Relaxed structures: Cs2MgCrH6

One point defect at a time was put into Cs2MgCrH6: Cs vacancy; Cs interstitial. The perfect cell has 30 atoms. Its lattice was held, and the atoms relaxed.

Cs2MgCrH6 (P-3m1), spin-polarized, relaxed in r2SCAN (VASP):
{"group": "P-3m1", "cell": {"a": 6.356, "c": 5.008}, "sites": [["Cr", "1b", 0, 0, 0.5], ["Cs", "2d", "1/3", "2/3", 0.7432], ["H", "6i", 0.1285, 0.257, 0.2851], ["Mg", "1a", 0, 0, 0]]}

A neutral Cs vacancy in Cs2MgCrH6 (P-3m1), 30-atom cell, spin-polarized, relaxed in r2SCAN (VASP):
{"group": "R3", "cell": {"a": 11.01, "c": 15.023}, "sites": [["Cr", "9b", 0.0094, 0.6748, 0.4992], ["Cs", "3a", 0, 0, 0.5803], ["Cs", "3a", 0, 0, 0.9213], ["Cs", "9b", 0.0011, 0.3226, 0.0899], ["H", "9b", 0.0003, 0.783, 0.0931], ["H", "9b", 0.0004, 0.5357, 0.2415], ["H", "9b", 0.0085, 0.5471, 0.5705], ["H", "9b", 0.0094, 0.802, 0.4296], ["H", "9b", 0.1294, 0.7867, 0.2338], ["H", "9b", 0.1365, 0.6756, 0.4273], ["Mg", "9b", 0.006, 0.6789, 0.3321]]}

A neutral Cs vacancy in Cs2MgCrH6 (P-3m1), 30-atom cell, spin-polarized, relaxed in PBEsol (VASP):
{"group": "R3", "cell": {"a": 10.802, "c": 15.042}, "sites": [["Cr", "9b", 0.011, 0.6763, 0.8324], ["Cs", "3a", 0, 0, 0.2526], ["Cs", "3a", 0, 0, 0.9143], ["Cs", "9b", 0.0005, 0.3214, 0.4252], ["H", "9b", 0.0004, 0.5333, 0.5742], ["H", "9b", 0.0007, 0.7838, 0.428], ["H", "9b", 0.0096, 0.5462, 0.9019], ["H", "9b", 0.0097, 0.8051, 0.7645], ["H", "9b", 0.1314, 0.7876, 0.5649], ["H", "9b", 0.1393, 0.6764, 0.7616], ["Mg", "9b", 0.0065, 0.6803, 0.6652]]}
